Relaxed structures from a DFT study of an adlayer of SiH3 on Si-terminated tetragonal MoSi2(112)

They can include metastable forms and reference structures, such as a clean host or a free molecule. Learned potentials proposed many of the starting structures, and made any amorphous part.

A slab (H21Mo24Si67), relaxed in rev-vdW-DF2 with the first 48 atoms held:
112
Lattice="12.8556 0 0 -3.222 9.6417 0 0 0 25" pbc="T T F"
Si 3.178 3.18 6
Si 9.606 3.18 6
Si -0.039 6.394 6
Si 6.389 6.394 6
Si 3.172 9.608 6
Si 9.6 9.608 6
Si 5.609 2.397 6.673
Si 12.036 2.397 6.673
Si 2.392 5.611 6.673
Si 8.82 5.611 6.673
Si -0.825 8.825 6.673
Si 5.603 8.825 6.673
Mo 1.581 1.583 7.321
Mo 8.009 1.583 7.321
Mo 4.793 4.797 7.321
Mo 11.22 4.797 7.321
Mo 1.576 8.011 7.321
Mo 8.004 8.011 7.321
Si 3.982 0.769 7.968
Si 10.41 0.769 7.968
Si 0.765 3.983 7.968
Si 7.193 3.983 7.968
Si 3.977 7.197 7.968
Si 10.404 7.197 7.968
Si 3.196 3.199 8.641
Si 9.624 3.199 8.641
Si -0.02 6.413 8.641
Si 6.407 6.413 8.641
Si 3.191 9.627 8.641
Si 9.619 9.627 8.641
Mo 5.597 2.385 9.289
Mo 12.024 2.385 9.289
Mo 2.38 5.599 9.289
Mo 8.808 5.599 9.289
Mo -0.836 8.813 9.289
Mo 5.591 8.813 9.289
Si 1.57 1.571 9.937
Si 7.997 1.571 9.937
Si 4.781 4.785 9.937
Si 11.209 4.785 9.937
Si 1.564 7.999 9.937
Si 7.992 7.999 9.937
Si 4 0.787 10.609
Si 10.428 0.787 10.609
Si 0.784 4.001 10.609
Si 7.212 4.001 10.609
Si 3.995 7.215 10.609
Si 10.423 7.215 10.609
Mo 3.201 3.179 11.239
Mo -0.01 6.418 11.245
Mo 6.413 6.412 11.248
Mo 9.63 3.197 11.254
Mo 3.174 9.636 11.268
Mo 9.624 9.627 11.251
Si 5.599 2.407 11.893
Si 12.037 2.398 11.881
Si 2.408 5.612 11.871
Si 8.833 5.615 11.876
Si -0.824 8.832 11.9
Si 5.615 8.824 11.878
Si 1.566 1.571 12.72
Si 8.018 1.576 12.732
Si 1.587 8.007 12.729
Si 4.813 4.791 12.78
Si 11.218 4.785 12.755
Si 8.011 8 12.763
Mo 10.434 0.792 13.132
Mo 0.801 4 13.121
Mo 7.243 4.016 13.121
Mo -2.409 7.215 13.12
Mo 4.016 7.224 13.123
Mo 3.996 0.831 13.288
Si 3.171 3.219 13.771
Si -0.006 6.312 13.819
Si 6.417 6.351 13.842
Si 9.622 9.562 13.847
Si 9.631 3.142 13.852
Si 3.209 9.515 13.869
Si 6.034 2.179 14.473
Si -0.643 2.276 14.479
Si 2.561 5.533 14.468
Si 8.972 5.535 14.472
Si -0.574 8.586 14.515
Si 5.781 8.721 14.484
Si 3.319 1.418 15.781
H 1.841 1.312 16.047
H 3.623 2.809 16.314
H -1.1 6.54 16.742
H 3.992 0.553 16.807
Si -0.776 2.389 16.846
Si 6.528 2.399 16.779
H 8.026 2.509 16.786
Si 2.915 5.726 16.794
Si 8.848 5.812 16.824
Si -0.621 7.961 16.814
Si 5.879 8.694 16.852
H 4.283 5.18 17.043
H 2.929 7.183 17.125
H 9.018 7.27 17.11
H 10.652 2.593 17.245
H 5.955 3.669 17.309
H 7.13 9.376 17.302
H 0.038 3.533 17.357
H 7.525 5.375 17.354
H 5.885 7.289 17.357
H 0.736 7.94 17.436
H 4.701 9.405 17.43
H -0.281 1.118 17.457
H 9.926 5.043 17.514
H 6.12 1.264 17.657
H 1.92 5.022 17.658
H -1.554 8.741 17.682

A slab (H21Mo24Si67), relaxed in rev-vdW-DF2 with the first 48 atoms held:
112
Lattice="12.8556 0 0 -3.222 9.6417 0 0 0 25" pbc="T T F"
Si 3.178 3.18 6
Si 9.606 3.18 6
Si -0.039 6.394 6
Si 6.389 6.394 6
Si 3.172 9.608 6
Si 9.6 9.608 6
Si 5.609 2.397 6.673
Si 12.036 2.397 6.673
Si 2.392 5.611 6.673
Si 8.82 5.611 6.673
Si -0.825 8.825 6.673
Si 5.603 8.825 6.673
Mo 1.581 1.583 7.321
Mo 8.009 1.583 7.321
Mo 4.793 4.797 7.321
Mo 11.22 4.797 7.321
Mo 1.576 8.011 7.321
Mo 8.004 8.011 7.321
Si 3.982 0.769 7.968
Si 10.41 0.769 7.968
Si 0.765 3.983 7.968
Si 7.193 3.983 7.968
Si 3.977 7.197 7.968
Si 10.404 7.197 7.968
Si 3.196 3.199 8.641
Si 9.624 3.199 8.641
Si -0.02 6.413 8.641
Si 6.407 6.413 8.641
Si 3.191 9.627 8.641
Si 9.619 9.627 8.641
Mo 5.597 2.385 9.289
Mo 12.024 2.385 9.289
Mo 2.38 5.599 9.289
Mo 8.808 5.599 9.289
Mo -0.836 8.813 9.289
Mo 5.591 8.813 9.289
Si 1.57 1.571 9.937
Si 7.997 1.571 9.937
Si 4.781 4.785 9.937
Si 11.209 4.785 9.937
Si 1.564 7.999 9.937
Si 7.992 7.999 9.937
Si 4 0.787 10.609
Si 10.428 0.787 10.609
Si 0.784 4.001 10.609
Si 7.212 4.001 10.609
Si 3.995 7.215 10.609
Si 10.423 7.215 10.609
Mo 3.205 3.172 11.241
Mo 9.636 3.204 11.269
Mo -0.042 6.423 11.263
Mo 6.415 6.415 11.251
Mo 3.173 9.629 11.272
Mo 9.632 9.602 11.266
Si 8.814 5.63 11.832
Si 5.604 2.394 11.883
Si 12.047 2.389 11.88
Si 2.41 5.603 11.882
Si -0.825 8.833 11.906
Si 5.603 8.82 11.884
Si 1.591 1.571 12.702
Si 8.002 1.573 12.739
Si 4.819 4.796 12.738
Si 11.246 4.766 12.691
Si 1.602 7.997 12.702
Si 7.986 7.997 12.746
Mo 10.431 0.778 13.132
Mo 0.817 3.988 13.108
Mo 7.236 4.011 13.107
Mo 4.011 7.215 13.125
Mo 4.008 0.827 13.27
Mo -2.409 7.241 13.287
Si 3.201 3.204 13.787
Si 0.026 6.229 13.829
Si 9.572 9.618 13.819
Si 9.666 3.081 13.863
Si 6.39 6.352 13.853
Si 3.217 9.528 13.879
Si 8.991 5.385 14.301
Si 5.992 2.228 14.478
Si -0.614 2.298 14.484
Si 2.701 5.464 14.529
Si -0.265 8.454 14.53
Si 5.767 8.725 14.499
Si 3.066 1.309 15.654
Si 9.832 7.192 15.713
H 8.95 5.692 15.943
H 1.723 0.713 16.001
H 2.757 2.774 15.958
H 8.71 7.977 16.325
H 8.168 2.161 16.592
Si 6.703 2.478 16.718
H 3.994 0.973 16.78
Si -0.892 2.674 16.802
H -2.111 6.79 16.83
Si 0.369 7.968 16.785
H -1.139 4.146 16.947
Si 2.989 5.234 16.884
H 0.309 6.477 16.933
H 1.796 8.402 16.881
Si 5.702 8.534 16.862
H 6.588 3.917 17.11
H 4.295 4.527 17.058
H 5.934 7.099 17.223
H 10.785 1.938 17.35
H 4.359 8.947 17.375
H 3.116 6.569 17.535
H 6.748 9.368 17.527
H 0.323 2.31 17.593
H 1.913 4.457 17.571
H 6.114 1.619 17.791
H -0.415 8.564 17.909

A slab (H24Mo24Si68), relaxed in rev-vdW-DF2 with the first 48 atoms held:
116
Lattice="12.8556 0 0 -3.222 9.6417 0 0 0 25" pbc="T T F"
Si 3.178 3.18 6
Si 9.606 3.18 6
Si -0.039 6.394 6
Si 6.389 6.394 6
Si 3.172 9.608 6
Si 9.6 9.608 6
Si 5.609 2.397 6.673
Si 12.036 2.397 6.673
Si 2.392 5.611 6.673
Si 8.82 5.611 6.673
Si -0.825 8.825 6.673
Si 5.603 8.825 6.673
Mo 1.581 1.583 7.321
Mo 8.009 1.583 7.321
Mo 4.793 4.797 7.321
Mo 11.22 4.797 7.321
Mo 1.576 8.011 7.321
Mo 8.004 8.011 7.321
Si 3.982 0.769 7.968
Si 10.41 0.769 7.968
Si 0.765 3.983 7.968
Si 7.193 3.983 7.968
Si 3.977 7.197 7.968
Si 10.404 7.197 7.968
Si 3.196 3.199 8.641
Si 9.624 3.199 8.641
Si -0.02 6.413 8.641
Si 6.407 6.413 8.641
Si 3.191 9.627 8.641
Si 9.619 9.627 8.641
Mo 5.597 2.385 9.289
Mo 12.024 2.385 9.289
Mo 2.38 5.599 9.289
Mo 8.808 5.599 9.289
Mo -0.836 8.813 9.289
Mo 5.591 8.813 9.289
Si 1.57 1.571 9.937
Si 7.997 1.571 9.937
Si 4.781 4.785 9.937
Si 11.209 4.785 9.937
Si 1.564 7.999 9.937
Si 7.992 7.999 9.937
Si 4 0.787 10.609
Si 10.428 0.787 10.609
Si 0.784 4.001 10.609
Si 7.212 4.001 10.609
Si 3.995 7.215 10.609
Si 10.423 7.215 10.609
Mo 3.182 3.184 11.25
Mo -0.008 6.397 11.241
Mo 6.414 6.41 11.249
Mo 9.629 9.63 11.244
Mo 9.633 3.196 11.255
Mo 3.173 9.636 11.267
Si 5.607 2.399 11.894
Si 12.035 2.4 11.908
Si 2.393 5.616 11.896
Si 8.828 5.612 11.879
Si -0.815 8.826 11.902
Si 5.622 8.825 11.882
Si 1.578 1.559 12.698
Si 8.023 1.573 12.738
Si 4.828 4.794 12.732
Si 11.204 4.775 12.722
Si 1.607 8.001 12.74
Si 8.004 7.99 12.755
Mo 10.443 0.783 13.123
Mo 7.236 4.013 13.115
Mo 4.031 7.233 13.111
Mo 10.443 7.202 13.107
Mo 4.005 0.823 13.279
Mo 0.797 4.024 13.264
Si 3.201 3.162 13.77
Si -0.038 6.366 13.759
Si 9.632 9.498 13.824
Si 9.63 3.128 13.861
Si 6.417 6.347 13.853
Si 3.215 9.508 13.873
Si -0.523 2.112 14.516
Si 6.04 2.181 14.48
Si 2.882 5.398 14.488
Si 8.995 5.498 14.474
Si -0.555 8.579 14.544
Si 5.788 8.733 14.494
Si 3.336 1.411 15.762
Si 0.249 4.518 15.792
H 1.858 1.321 16.002
H -1.217 4.45 16.123
H 3.631 2.814 16.258
H 0.625 5.882 16.322
H 11.583 0.12 16.702
H 4.014 0.569 16.807
Si 11.941 1.574 16.812
Si 6.48 2.473 16.794
H 7.946 2.784 16.807
H 0.959 3.614 16.751
Si 3.308 5.677 16.802
Si 8.669 5.848 16.801
H 4.793 5.883 16.81
H -1.553 6.82 16.895
Si -0.825 8.12 16.881
Si 5.522 8.91 16.851
H 8.853 7.304 17.073
H 7.264 5.488 17.155
H 2.649 6.937 17.245
H 4.103 8.626 17.203
H 9.043 0.668 17.256
H 10.762 2.324 17.342
H 5.743 3.655 17.32
H 9.611 5.047 17.642
H 0.476 7.956 17.595
H 6.416 7.981 17.604
H -1.665 9.12 17.604
H 6.217 1.292 17.667
H 2.962 4.573 17.744
H 0.213 1.69 17.782

A slab (H24Mo24Si68), relaxed in rev-vdW-DF2 with the first 48 atoms held:
116
Lattice="12.8556 0 0 -3.222 9.6417 0 0 0 25" pbc="T T F"
Si 3.178 3.18 6
Si 9.606 3.18 6
Si -0.039 6.394 6
Si 6.389 6.394 6
Si 3.172 9.608 6
Si 9.6 9.608 6
Si 5.609 2.397 6.673
Si 12.036 2.397 6.673
Si 2.392 5.611 6.673
Si 8.82 5.611 6.673
Si -0.825 8.825 6.673
Si 5.603 8.825 6.673
Mo 1.581 1.583 7.321
Mo 8.009 1.583 7.321
Mo 4.793 4.797 7.321
Mo 11.22 4.797 7.321
Mo 1.576 8.011 7.321
Mo 8.004 8.011 7.321
Si 3.982 0.769 7.968
Si 10.41 0.769 7.968
Si 0.765 3.983 7.968
Si 7.193 3.983 7.968
Si 3.977 7.197 7.968
Si 10.404 7.197 7.968
Si 3.196 3.199 8.641
Si 9.624 3.199 8.641
Si -0.02 6.413 8.641
Si 6.407 6.413 8.641
Si 3.191 9.627 8.641
Si 9.619 9.627 8.641
Mo 5.597 2.385 9.289
Mo 12.024 2.385 9.289
Mo 2.38 5.599 9.289
Mo 8.808 5.599 9.289
Mo -0.836 8.813 9.289
Mo 5.591 8.813 9.289
Si 1.57 1.571 9.937
Si 7.997 1.571 9.937
Si 4.781 4.785 9.937
Si 11.209 4.785 9.937
Si 1.564 7.999 9.937
Si 7.992 7.999 9.937
Si 4 0.787 10.609
Si 10.428 0.787 10.609
Si 0.784 4.001 10.609
Si 7.212 4.001 10.609
Si 3.995 7.215 10.609
Si 10.423 7.215 10.609
Mo 3.203 3.198 11.245
Mo 3.202 9.601 11.249
Mo 9.641 3.181 11.261
Mo -0.037 6.42 11.274
Mo 6.394 6.421 11.279
Mo 9.602 9.607 11.272
Si 5.576 8.848 11.842
Si 5.621 2.392 11.875
Si 12.048 2.403 11.892
Si 2.397 5.613 11.898
Si 8.83 5.596 11.91
Si -0.826 8.819 11.897
Si 1.626 1.585 12.698
Si 8.011 1.558 12.733
Si -1.594 4.791 12.712
Si 4.792 4.766 12.71
Si 1.564 7.987 12.736
Si 8.051 7.967 12.654
Mo 4.026 0.792 13.105
Mo 0.822 4.008 13.099
Mo 7.239 3.973 13.11
Mo 10.456 0.808 13.24
Mo 3.993 7.244 13.279
Mo 10.422 7.25 13.287
Si 3.207 3.081 13.841
Si 9.623 3.13 13.799
Si -3.204 9.64 13.817
Si 3.151 9.623 13.801
Si 6.425 6.181 13.889
Si -0.001 6.294 13.897
Si 6.058 8.434 14.242
Si -0.413 2.284 14.496
Si 5.801 2.3 14.488
Si 2.645 5.363 14.514
Si -0.393 8.613 14.494
Si 9.137 5.336 14.553
Si 9.885 0.669 15.691
Si 9.696 7.837 15.734
Si 3.584 7.747 15.834
H 5.978 8.7 15.855
H 8.249 7.588 16.053
H -3.072 9.305 16.144
H 8.662 1.261 16.309
H 2.2 7.419 16.314
H 3.715 9.169 16.332
H 4.538 6.986 16.714
H 10.828 0.234 16.763
Si 5.5 2.601 16.822
Si -0.87 2.805 16.771
H 1.949 3.4 16.779
Si 2.283 4.864 16.818
H -2.356 7.178 16.814
Si -0.104 8.945 16.838
H 8.281 3.47 16.86
H -0.689 4.28 16.885
Si 8.654 4.917 16.857
H 1.262 9.523 16.965
H 10.534 2.564 17.08
H 5.686 4.061 17.071
H 4.111 2.246 17.226
H 7.475 5.703 17.326
H 2.149 0.313 17.365
H 1.101 5.593 17.362
H 6.471 1.822 17.65
H -0.175 7.697 17.657
H -0.07 2.079 17.802
H 3.429 5.055 17.754
H 9.781 5.111 17.818

A slab (H24Mo24Si68), relaxed in rev-vdW-DF2 with the first 48 atoms held:
116
Lattice="12.8556 0 0 -3.222 9.6417 0 0 0 25" pbc="T T F"
Si 3.178 3.18 6
Si 9.606 3.18 6
Si -0.039 6.394 6
Si 6.389 6.394 6
Si 3.172 9.608 6
Si 9.6 9.608 6
Si 5.609 2.397 6.673
Si 12.036 2.397 6.673
Si 2.392 5.611 6.673
Si 8.82 5.611 6.673
Si -0.825 8.825 6.673
Si 5.603 8.825 6.673
Mo 1.581 1.583 7.321
Mo 8.009 1.583 7.321
Mo 4.793 4.797 7.321
Mo 11.22 4.797 7.321
Mo 1.576 8.011 7.321
Mo 8.004 8.011 7.321
Si 3.982 0.769 7.968
Si 10.41 0.769 7.968
Si 0.765 3.983 7.968
Si 7.193 3.983 7.968
Si 3.977 7.197 7.968
Si 10.404 7.197 7.968
Si 3.196 3.199 8.641
Si 9.624 3.199 8.641
Si -0.02 6.413 8.641
Si 6.407 6.413 8.641
Si 3.191 9.627 8.641
Si 9.619 9.627 8.641
Mo 5.597 2.385 9.289
Mo 12.024 2.385 9.289
Mo 2.38 5.599 9.289
Mo 8.808 5.599 9.289
Mo -0.836 8.813 9.289
Mo 5.591 8.813 9.289
Si 1.57 1.571 9.937
Si 7.997 1.571 9.937
Si 4.781 4.785 9.937
Si 11.209 4.785 9.937
Si 1.564 7.999 9.937
Si 7.992 7.999 9.937
Si 4 0.787 10.609
Si 10.428 0.787 10.609
Si 0.784 4.001 10.609
Si 7.212 4.001 10.609
Si 3.995 7.215 10.609
Si 10.423 7.215 10.609
Mo 3.204 3.196 11.245
Mo 6.414 6.392 11.239
Mo 3.202 9.631 11.247
Mo 9.626 9.604 11.233
Mo 9.607 3.21 11.26
Mo -0.032 6.411 11.262
Si 5.612 2.409 11.909
Si 12.055 2.392 11.881
Si 2.397 5.606 11.884
Si 8.813 5.618 11.913
Si -0.818 8.823 11.896
Si 5.614 8.825 11.874
Si 1.617 1.583 12.741
Si 8.013 1.569 12.708
Si 4.775 4.778 12.735
Si 11.245 4.778 12.704
Si 1.569 7.992 12.733
Si 8.02 8.009 12.693
Mo 4.041 0.789 13.125
Mo 10.457 0.782 13.107
Mo 0.803 4.001 13.123
Mo 4.004 7.214 13.12
Mo -2.416 7.252 13.242
Mo 7.223 4.051 13.288
Si 9.651 3.016 13.84
Si 6.363 6.442 13.774
Si 3.211 9.506 13.825
Si 9.627 9.633 13.783
Si 3.197 3.113 13.851
Si 0.002 6.302 13.868
Si 5.943 2.131 14.523
Si -0.531 2.26 14.518
Si 9.377 5.25 14.516
Si 2.602 5.471 14.497
Si -0.402 8.63 14.519
Si 5.791 8.74 14.479
Si 9.453 7.73 15.591
Si 6.452 4.67 15.721
H 8.128 7.108 15.927
H 9.083 9.196 15.851
H 5.1 4.155 16.144
H 6.235 6.141 16.078
H 7.42 4.258 16.782
Si 9.967 4.719 16.765
H -1.416 4.974 16.815
H 10.351 7.456 16.756
H 1.554 8.132 16.833
Si 0.067 8.286 16.823
Si 5.705 8.973 16.838
Si 5.721 1.667 16.853
Si -0.171 1.996 16.86
H 9.728 3.245 16.916
Si 2.578 5.2 16.859
H 6.032 0.213 16.96
H 1.128 1.26 16.963
H 8.715 0.792 17.091
H 2.881 3.762 17.139
H 4.291 1.874 17.233
H 1.221 5.495 17.403
H -0.514 7.035 17.386
H -0.004 3.312 17.537
H 3.584 6.062 17.548
H 4.592 8.192 17.452
H 6.994 8.572 17.474
H 11.618 1.219 17.561
H -0.314 9.439 17.691
H 6.596 2.394 17.818
H 9.313 5.424 17.907

A slab (H24Mo24Si68), relaxed in rev-vdW-DF2 with the first 48 atoms held:
116
Lattice="12.8556 0 0 -3.222 9.6417 0 0 0 25" pbc="T T F"
Si 3.178 3.18 6
Si 9.606 3.18 6
Si -0.039 6.394 6
Si 6.389 6.394 6
Si 3.172 9.608 6
Si 9.6 9.608 6
Si 5.609 2.397 6.673
Si 12.036 2.397 6.673
Si 2.392 5.611 6.673
Si 8.82 5.611 6.673
Si -0.825 8.825 6.673
Si 5.603 8.825 6.673
Mo 1.581 1.583 7.321
Mo 8.009 1.583 7.321
Mo 4.793 4.797 7.321
Mo 11.22 4.797 7.321
Mo 1.576 8.011 7.321
Mo 8.004 8.011 7.321
Si 3.982 0.769 7.968
Si 10.41 0.769 7.968
Si 0.765 3.983 7.968
Si 7.193 3.983 7.968
Si 3.977 7.197 7.968
Si 10.404 7.197 7.968
Si 3.196 3.199 8.641
Si 9.624 3.199 8.641
Si -0.02 6.413 8.641
Si 6.407 6.413 8.641
Si 3.191 9.627 8.641
Si 9.619 9.627 8.641
Mo 5.597 2.385 9.289
Mo 12.024 2.385 9.289
Mo 2.38 5.599 9.289
Mo 8.808 5.599 9.289
Mo -0.836 8.813 9.289
Mo 5.591 8.813 9.289
Si 1.57 1.571 9.937
Si 7.997 1.571 9.937
Si 4.781 4.785 9.937
Si 11.209 4.785 9.937
Si 1.564 7.999 9.937
Si 7.992 7.999 9.937
Si 4 0.787 10.609
Si 10.428 0.787 10.609
Si 0.784 4.001 10.609
Si 7.212 4.001 10.609
Si 3.995 7.215 10.609
Si 10.423 7.215 10.609
Mo 3.204 3.202 11.242
Mo 9.631 3.202 11.242
Mo 3.202 9.604 11.249
Mo 9.63 9.604 11.249
Mo -0.035 6.419 11.269
Mo 6.393 6.419 11.269
Si -0.802 2.4 11.876
Si 5.626 2.4 11.876
Si 2.398 5.612 11.905
Si 8.826 5.612 11.905
Si -0.834 8.829 11.897
Si 5.594 8.829 11.897
Si 1.602 1.57 12.749
Si 8.03 1.57 12.749
Si 4.811 4.784 12.727
Si 11.239 4.784 12.727
Si 1.574 7.993 12.713
Si 8.002 7.993 12.713
Mo 4.033 0.796 13.103
Mo 10.461 0.796 13.103
Mo 0.807 3.998 13.113
Mo 7.235 3.998 13.113
Mo 3.993 7.245 13.276
Mo 10.42 7.245 13.276
Si 3.212 3.083 13.821
Si 9.639 3.083 13.821
Si 3.17 9.631 13.796
Si 9.598 9.631 13.797
Si 0.002 6.293 13.877
Si 6.43 6.293 13.876
Si -0.627 2.311 14.483
Si 5.801 2.311 14.483
Si 2.659 5.347 14.519
Si 9.087 5.347 14.519
Si -0.397 8.595 14.462
Si 6.031 8.595 14.463
Si 3.446 7.739 15.792
Si 9.877 7.737 15.793
H 2.007 7.492 16.151
H 8.437 7.49 16.152
H -2.805 9.142 16.33
H 3.619 9.145 16.328
H 1.865 3.399 16.741
H 8.293 3.398 16.74
H -2.163 6.903 16.733
H 4.262 6.907 16.735
Si -0.121 9.227 16.741
Si 6.31 9.221 16.743
H 4.525 0.015 16.825
H 10.955 0.014 16.824
Si 5.491 2.686 16.809
Si 11.918 2.684 16.809
Si 2.23 4.85 16.818
Si 8.658 4.849 16.818
H 2.251 0.784 17.006
H 8.678 0.774 17.017
H -0.727 4.149 17
H 5.702 4.151 16.998
H 4.096 2.379 17.227
H 10.523 2.377 17.226
H 1.052 5.615 17.323
H 7.48 5.614 17.323
H 0.018 1.913 17.66
H 6.447 1.915 17.66
H 3.354 4.995 17.788
H 9.782 4.994 17.788
H -0.361 8.173 17.773
H 6.077 8.162 17.77

A slab (H27Mo24Si69), relaxed in rev-vdW-DF2 with the first 48 atoms held:
120
Lattice="12.8556 0 0 -3.222 9.6417 0 0 0 25" pbc="T T F"
Si 3.178 3.18 6
Si 9.606 3.18 6
Si -0.039 6.394 6
Si 6.389 6.394 6
Si 3.172 9.608 6
Si 9.6 9.608 6
Si 5.609 2.397 6.673
Si 12.036 2.397 6.673
Si 2.392 5.611 6.673
Si 8.82 5.611 6.673
Si -0.825 8.825 6.673
Si 5.603 8.825 6.673
Mo 1.581 1.583 7.321
Mo 8.009 1.583 7.321
Mo 4.793 4.797 7.321
Mo 11.22 4.797 7.321
Mo 1.576 8.011 7.321
Mo 8.004 8.011 7.321
Si 3.982 0.769 7.968
Si 10.41 0.769 7.968
Si 0.765 3.983 7.968
Si 7.193 3.983 7.968
Si 3.977 7.197 7.968
Si 10.404 7.197 7.968
Si 3.196 3.199 8.641
Si 9.624 3.199 8.641
Si -0.02 6.413 8.641
Si 6.407 6.413 8.641
Si 3.191 9.627 8.641
Si 9.619 9.627 8.641
Mo 5.597 2.385 9.289
Mo 12.024 2.385 9.289
Mo 2.38 5.599 9.289
Mo 8.808 5.599 9.289
Mo -0.836 8.813 9.289
Mo 5.591 8.813 9.289
Si 1.57 1.571 9.937
Si 7.997 1.571 9.937
Si 4.781 4.785 9.937
Si 11.209 4.785 9.937
Si 1.564 7.999 9.937
Si 7.992 7.999 9.937
Si 4 0.787 10.609
Si 10.428 0.787 10.609
Si 0.784 4.001 10.609
Si 7.212 4.001 10.609
Si 3.995 7.215 10.609
Si 10.423 7.215 10.609
Mo 3.204 3.176 11.239
Mo 6.415 6.391 11.237
Mo 9.628 9.602 11.237
Mo 9.61 3.204 11.257
Mo -0.029 6.417 11.267
Mo 3.18 9.635 11.266
Si 5.608 2.405 11.912
Si 12.049 2.391 11.891
Si 2.403 5.602 11.891
Si 8.82 5.617 11.906
Si -0.823 8.826 11.912
Si 5.614 8.82 11.884
Si 1.605 1.583 12.685
Si 8.022 1.565 12.695
Si 4.808 4.788 12.706
Si 11.239 4.77 12.689
Si 1.586 7.989 12.703
Si 8.016 8.004 12.689
Mo 10.447 0.774 13.105
Mo 0.806 3.987 13.123
Mo 4.013 7.208 13.115
Mo 4.026 0.827 13.248
Mo -2.41 7.249 13.236
Mo 7.244 4.051 13.259
Si 9.665 3.006 13.841
Si 3.176 3.211 13.799
Si 6.373 6.423 13.781
Si 9.606 9.63 13.774
Si 0.008 6.242 13.858
Si 3.22 9.457 13.855
Si 6.113 2.071 14.52
Si 9.369 5.25 14.501
Si 2.668 5.476 14.538
Si -0.329 8.492 14.527
Si 5.86 8.693 14.527
Si -0.52 2.225 14.567
Si 3.146 1.363 15.608
Si 6.376 4.579 15.647
Si 9.408 7.686 15.557
H 8.168 6.878 15.85
H 8.815 9.07 15.803
H 1.753 0.892 15.897
H 2.958 2.849 15.929
H 5.019 4.026 15.961
H 6.1 6.042 15.999
Si 9.917 4.646 16.728
H 3.984 0.938 16.774
Si 6.479 1.556 16.821
H 9.454 3.232 16.83
H 7.274 4.177 16.781
H -1.443 4.678 16.788
H 10.29 7.496 16.75
H 6.123 0.11 16.919
Si 2.771 5.463 16.937
Si -0.035 8.036 16.856
Si 6.068 8.73 16.923
Si -0.305 2.051 16.97
H -0.436 6.608 17
H 7.948 1.698 17.051
H 1.429 8.148 17.135
H 9.958 0.378 17.265
H 3.509 6.698 17.339
H 0.179 0.705 17.396
H 0.712 3.068 17.374
H 6.914 7.62 17.45
H 3.498 4.288 17.497
H 1.409 5.472 17.539
H 4.752 8.651 17.615
H 11.291 2.302 17.723
H 5.748 2.313 17.881
H 9.368 5.42 17.882
H -0.787 8.849 17.857

A slab (H27Mo24Si69), relaxed in rev-vdW-DF2 with the first 48 atoms held:
120
Lattice="12.8556 0 0 -3.222 9.6417 0 0 0 25" pbc="T T F"
Si 3.178 3.18 6
Si 9.606 3.18 6
Si -0.039 6.394 6
Si 6.389 6.394 6
Si 3.172 9.608 6
Si 9.6 9.608 6
Si 5.609 2.397 6.673
Si 12.036 2.397 6.673
Si 2.392 5.611 6.673
Si 8.82 5.611 6.673
Si -0.825 8.825 6.673
Si 5.603 8.825 6.673
Mo 1.581 1.583 7.321
Mo 8.009 1.583 7.321
Mo 4.793 4.797 7.321
Mo 11.22 4.797 7.321
Mo 1.576 8.011 7.321
Mo 8.004 8.011 7.321
Si 3.982 0.769 7.968
Si 10.41 0.769 7.968
Si 0.765 3.983 7.968
Si 7.193 3.983 7.968
Si 3.977 7.197 7.968
Si 10.404 7.197 7.968
Si 3.196 3.199 8.641
Si 9.624 3.199 8.641
Si -0.02 6.413 8.641
Si 6.407 6.413 8.641
Si 3.191 9.627 8.641
Si 9.619 9.627 8.641
Mo 5.597 2.385 9.289
Mo 12.024 2.385 9.289
Mo 2.38 5.599 9.289
Mo 8.808 5.599 9.289
Mo -0.836 8.813 9.289
Mo 5.591 8.813 9.289
Si 1.57 1.571 9.937
Si 7.997 1.571 9.937
Si 4.781 4.785 9.937
Si 11.209 4.785 9.937
Si 1.564 7.999 9.937
Si 7.992 7.999 9.937
Si 4 0.787 10.609
Si 10.428 0.787 10.609
Si 0.784 4.001 10.609
Si 7.212 4.001 10.609
Si 3.995 7.215 10.609
Si 10.423 7.215 10.609
Mo 3.191 3.191 11.212
Mo 3.205 9.609 11.243
Mo 9.627 9.608 11.241
Mo 9.617 3.209 11.265
Mo -0.032 6.413 11.265
Mo 6.391 6.39 11.252
Si 2.351 5.628 11.843
Si -0.798 2.384 11.897
Si 5.585 2.396 11.905
Si 8.824 5.613 11.91
Si -0.815 8.83 11.915
Si 5.617 8.82 11.903
Si 4.872 4.744 12.602
Si 1.664 1.622 12.682
Si 8.021 1.565 12.715
Si 11.242 4.783 12.715
Si 1.555 7.986 12.721
Si 8.025 8.009 12.704
Mo 4.058 0.794 13.137
Mo 10.457 0.784 13.115
Mo 0.787 3.994 13.149
Mo 7.24 4.029 13.234
Mo 4.021 7.224 13.213
Mo -2.42 7.26 13.225
Si 0.012 0.034 13.781
Si 3.204 9.519 13.776
Si 9.65 3.035 13.858
Si -0.019 6.289 13.898
Si 6.403 6.405 13.854
Si 2.898 5.066 14.122
Si 5.997 2.093 14.498
Si -0.613 2.305 14.547
Si 2.978 2.732 14.475
Si 9.282 5.304 14.515
Si -0.385 8.606 14.557
Si 6.061 8.671 14.572
Si 6.314 4.554 15.547
Si 3.298 7.003 15.611
Si 9.624 7.812 15.593
H 6.132 6.11 15.673
H 2.694 5.481 15.801
H 8.203 7.438 15.891
H 4.914 4.218 15.975
H 9.628 9.272 16.022
H 2.072 7.656 16.144
H 8.243 1.49 16.464
Si 6.758 1.525 16.669
H 4.264 6.829 16.741
H 10.446 7.191 16.68
Si 2.86 2.637 16.845
H 7.166 4.385 16.759
H 6.247 0.146 16.923
Si -0.738 2.245 16.937
Si 9.574 4.935 16.87
Si -0.234 8.453 16.964
Si 6.257 8.563 16.992
H 9.123 3.531 17.079
H 11.046 5.007 17.126
H 1.92 1.577 17.296
H -0.042 7.018 17.348
H 7.352 9.517 17.322
H 4.204 2.254 17.366
H 10.69 2.262 17.352
H 0.977 9.23 17.364
H -0.129 1.024 17.533
H -0.042 3.447 17.483
H 2.472 3.936 17.474
H 6.634 7.217 17.517
H -1.376 9.015 17.741
H 5.037 8.978 17.743
H 6.475 2.358 17.876
H 8.853 5.791 17.858
